Relaxed surfaces of Sr2BiScO6 (P21/c)

Miller indices refer to the conventional cell with roughly a = 5.8 Å, b = 5.9 Å, c = 10.1 Å, beta = 125.1°. A slab's termination, or an adsorbate's site, needn't be the most stable one. Unless it was free, the lattice is the bulk crystal's, which may come from another functional.

A (001) slab (8 Bi, 48 O, 8 Sc and 16 Sr atoms), relaxed in r2SCAN with the first 36 atoms held:
80
Lattice="5.8271 0 0 0 11.5701 0 0 0 31.7888" pbc="T T F"
Sc 2.914 2.888 12.121
Bi 0 5.781 12.121
Sc 2.914 8.673 12.121
Bi 0 11.566 12.121
O 1.248 4.127 12.444
O 4.162 4.549 12.444
O 1.248 9.912 12.444
O 4.162 10.334 12.444
O 0.108 0.426 14.168
O 3.022 2.456 14.17
Sr 5.635 2.93 14.168
Sr 2.721 5.737 14.17
O 0.108 6.211 14.168
O 3.022 8.241 14.17
Sr 5.635 8.715 14.168
Sr 2.721 11.522 14.17
O 1.248 4.118 15.894
O 4.162 4.54 15.895
O 1.248 9.903 15.894
O 4.162 10.325 15.895
Bi 2.914 2.886 16.218
Sc 0 5.779 16.218
Bi 2.914 8.671 16.218
Sc 0 11.564 16.218
O 1.666 1.232 16.541
O 4.579 1.654 16.542
O 1.666 7.017 16.541
O 4.579 7.439 16.542
Sr 3.106 0.035 18.265
Sr 0.193 2.842 18.268
O 2.805 3.317 18.265
O 5.719 5.346 18.268
Sr 3.106 5.82 18.265
Sr 0.193 8.627 18.268
O 2.805 9.102 18.265
O 5.719 11.131 18.268
O 0.843 9.717 7.841
Bi 3.2 2.779 7.885
O 5.059 3.967 7.88
Bi 2.741 8.563 7.882
Sc 5.727 5.792 8.192
O 1.607 6.854 8.242
Sc 0.215 11.538 8.201
O 4.393 1.128 8.255
O 1.592 1.231 8.516
O 4.402 7.112 8.512
O 2.908 3.31 9.95
Sr 0.184 2.806 9.983
Sr 0.121 8.579 10.012
O 2.813 9.067 9.964
Sr 3.079 0.033 10.144
O 0.124 5.303 10.12
Sr 2.992 5.83 10.147
O 5.658 11.046 10.115
O 1.661 1.233 11.813
O 4.577 1.642 11.782
O 1.642 7.049 11.845
O 4.543 7.395 11.791
O 1.703 1.182 20.017
O 1.716 6.951 20.041
O 4.61 7.465 20.006
O 4.595 1.664 20.061
Sc 2.921 2.889 20.292
Bi 5.809 5.762 20.332
Sc 2.889 8.662 20.287
Bi 0.005 11.536 20.341
O 1.194 4.047 20.553
O 4.096 4.576 20.615
O 1.204 9.828 20.647
O 4.118 10.329 20.596
Sr 5.751 2.845 22.307
Sr 2.643 5.684 22.31
Sr 5.499 8.634 22.3
Sr 2.742 11.521 22.299
O 0.142 0.345 22.365
O 3.114 2.473 22.387
O 0.093 6.106 22.366
O 3.016 8.197 22.377
O 2.266 3.378 23.228
O 3.347 9.311 23.306

A (10-1) slab (4 Bi, 24 O, 4 Sc and 8 Sr atoms), relaxed in r2SCAN:
40
Lattice="5.8271 0 0 0 8.1942 0 0 0 26.5549" pbc="T T F"
O 1.82 8.129 7.917
O 1.899 4.161 8.058
O 5.553 2.051 8.495
Sr 2.979 2.105 8.703
Sr 3.018 6.109 8.888
Bi 0.13 0.058 8.992
Sc 0.253 4.054 8.961
O 5.607 6.157 9.067
O 4.13 0.186 10.032
O 4.134 3.861 10.157
O 1.138 0.29 10.744
O 1.108 3.846 10.766
O 2.74 6.155 11.391
Bi 2.905 4.105 11.819
Sr 0.137 6.143 11.827
Sc 2.903 8.184 11.829
Sr 5.591 2.073 11.852
O 3.029 2.042 12.218
O 4.587 4.421 13.049
O 4.598 7.899 13.028
O 1.685 4.397 13.527
O 1.673 7.875 13.506
O 0.115 2.06 14.337
Sr 2.678 2.028 14.703
Sc 5.817 4.111 14.726
Sr 3.05 6.153 14.728
Bi 5.819 8.191 14.736
O 5.654 6.141 15.164
O 4.021 0.256 15.789
O 4.052 3.812 15.811
O 1.221 0.24 16.398
O 1.217 3.916 16.523
O 2.693 6.139 17.488
Sc 3.167 0.048 17.594
Bi 3.043 4.044 17.563
Sr 0.105 6.187 17.667
Sr 0.066 1.997 17.852
O 2.639 2.05 18.06
O 4.813 8.135 18.497
O 4.733 4.167 18.638

A (001) slab (4 Bi, 24 O, 4 Sc and 8 Sr atoms), relaxed in r2SCAN with the first 14 atoms held:
40
Lattice="5.785 0 0 0 5.8271 0 0 0 30.0647" pbc="T T F"
O 4.557 1.666 13.523
O 4.135 4.579 13.524
Bi 0.004 0 13.847
Sc 2.897 2.914 13.847
O 1.658 1.248 14.17
O 1.236 4.162 14.17
O 5.359 0.108 15.894
Sr 0.048 2.721 15.897
O 3.329 3.022 15.897
Sr 2.855 5.635 15.894
O 1.667 1.248 17.62
O 1.245 4.162 17.621
Sc 0.006 0 17.944
Bi 2.899 2.914 17.944
O 5.397 0.177 7.716
O 3.236 3.027 7.679
Sr 5.706 2.613 7.878
Sr 3.029 5.623 7.876
O 1.712 1.187 9.442
O 1.163 4.08 9.449
Bi 2.874 2.904 9.734
Sc 0.01 5.798 9.678
O 4.59 1.72 10.039
O 4.053 4.637 10.013
Sr 2.932 0.199 11.82
O 2.478 2.806 11.785
Sr 5.748 3.115 11.816
O 0.421 5.712 11.805
O 4.541 1.669 18.285
O 4.119 4.578 18.279
O 2.485 2.839 20.016
O 0.408 5.751 19.97
Sr 2.934 0.159 20.064
Sr 5.729 3.072 20.07
O 4.441 1.563 21.738
O 4.227 4.491 21.736
Bi 0.034 0.021 21.986
Sc 2.803 2.952 21.981
O 1.612 1.297 22.25
O 1.252 4.208 22.255

A (11-2) slab (6 Bi, 36 O, 6 Sc and 12 Sr atoms), relaxed in r2SCAN with the first 23 atoms held:
60
Lattice="8.2111 0 0 -4.0788 9.1665 0 0 0 26.9779" pbc="T T F"
O -2.023 5.924 11.344
O 4.415 0.631 11.37
O 4.516 3.568 11.938
Sr -1.844 8.301 12.238
Sr 2.202 8.33 12.291
O -0.198 3.844 12.484
O 2.085 1.995 12.648
O 0.342 6.71 12.911
Sc 0.03 1.84 13.06
Bi 4.135 1.84 13.06
O 3.849 6.136 13.21
O 6.185 1.685 13.473
O -3.821 9.002 13.636
Sr 1.99 4.516 13.83
Sr 6.035 4.546 13.883
O 3.755 0.112 14.183
O 3.856 3.049 14.751
O -1.997 6.922 14.777
Sc 0.058 7.343 14.895
Bi 4.164 7.343 14.895
O 0.339 2.471 15.04
O 2.113 7.764 15.014
O 0.44 5.408 15.608
O 4.237 7.741 7.825
Sr 2.406 6.269 8.726
Sr -2.032 6.426 8.779
O 6.174 0.329 8.947
O 3.76 1.926 8.912
O 4.388 4.967 9.315
O -0.275 4.363 9.436
Bi 4.065 9.034 9.381
Sc 4.127 0.166 9.451
O -2.057 8.891 9.69
O 0.274 7.158 9.815
Sr 5.841 2.849 9.857
Sr 1.957 2.731 10.218
O 3.687 7.458 10.621
O -0.162 1.323 10.874
O 2.082 5.092 11.066
Bi 0.024 5.483 11.169
Sc 4.154 5.472 11.224
Sr 6.401 1.031 15.92
Sr 2.163 1.063 15.905
O 4.014 5.694 16.249
O 6.213 3.774 16.4
O -3.707 8.587 16.528
Sc 4.149 3.612 16.613
Bi 0.094 3.685 16.868
O -0.223 8.024 16.925
O 2.201 3.633 17.031
O 4.329 1.667 17.285
Sr 1.91 6.311 17.492
Sr -1.986 6.377 17.523
O -0.049 1.818 17.784
O -0.067 5.063 18.343
O 2.139 8.681 18.378
Sc 4.098 9.1 18.437
Bi 4.226 0.065 18.594
O 4.714 7.321 19.231
O -2.369 8.312 19.171

A (010) slab (4 Bi, 24 O, 4 Sc and 8 Sr atoms), relaxed in r2SCAN:
40
Lattice="5.785 0 0 -0.0042 8.1942 0 0 0 26.6367" pbc="T T F"
O 4.018 0.105 7.888
O 3.938 3.999 8.043
O 0.455 2.048 8.75
Sr 2.986 6.081 8.726
Bi 5.68 0.059 9.005
Sr 2.897 2.083 9.043
Sc 5.572 4.021 8.976
O 5.623 6.144 8.989
O 1.703 7.959 10.013
O 1.706 4.37 10.149
O 4.633 0.295 10.742
O 4.663 3.816 10.772
Sr 0.059 6.113 11.633
O 2.478 2.037 11.75
Sc 2.884 0.022 11.848
Bi 2.876 4.083 11.845
O 3.281 6.155 11.899
Sr 5.761 2.055 12.149
O 1.198 4.398 13.086
O 1.18 7.903 13.058
O 4.093 0.301 13.551
O 4.074 3.806 13.578
Sr 2.866 6.152 14.488
O 0.391 2.057 14.737
Sc 5.774 4.119 14.788
Bi 5.766 8.181 14.792
O 5.368 6.134 14.887
Sr 2.954 2.015 15.003
O 1.738 4.392 15.895
O 1.768 7.913 15.865
O 4.601 0.273 16.488
O 4.598 3.862 16.623
O 2.733 2.047 17.647
Bi 2.785 4.156 17.631
Sr 0.002 6.18 17.594
Sc 2.678 8.118 17.661
Sr 0.096 1.984 17.911
O 3.346 6.145 17.887
O 1.044 8.096 18.594
O 1.124 4.202 18.748
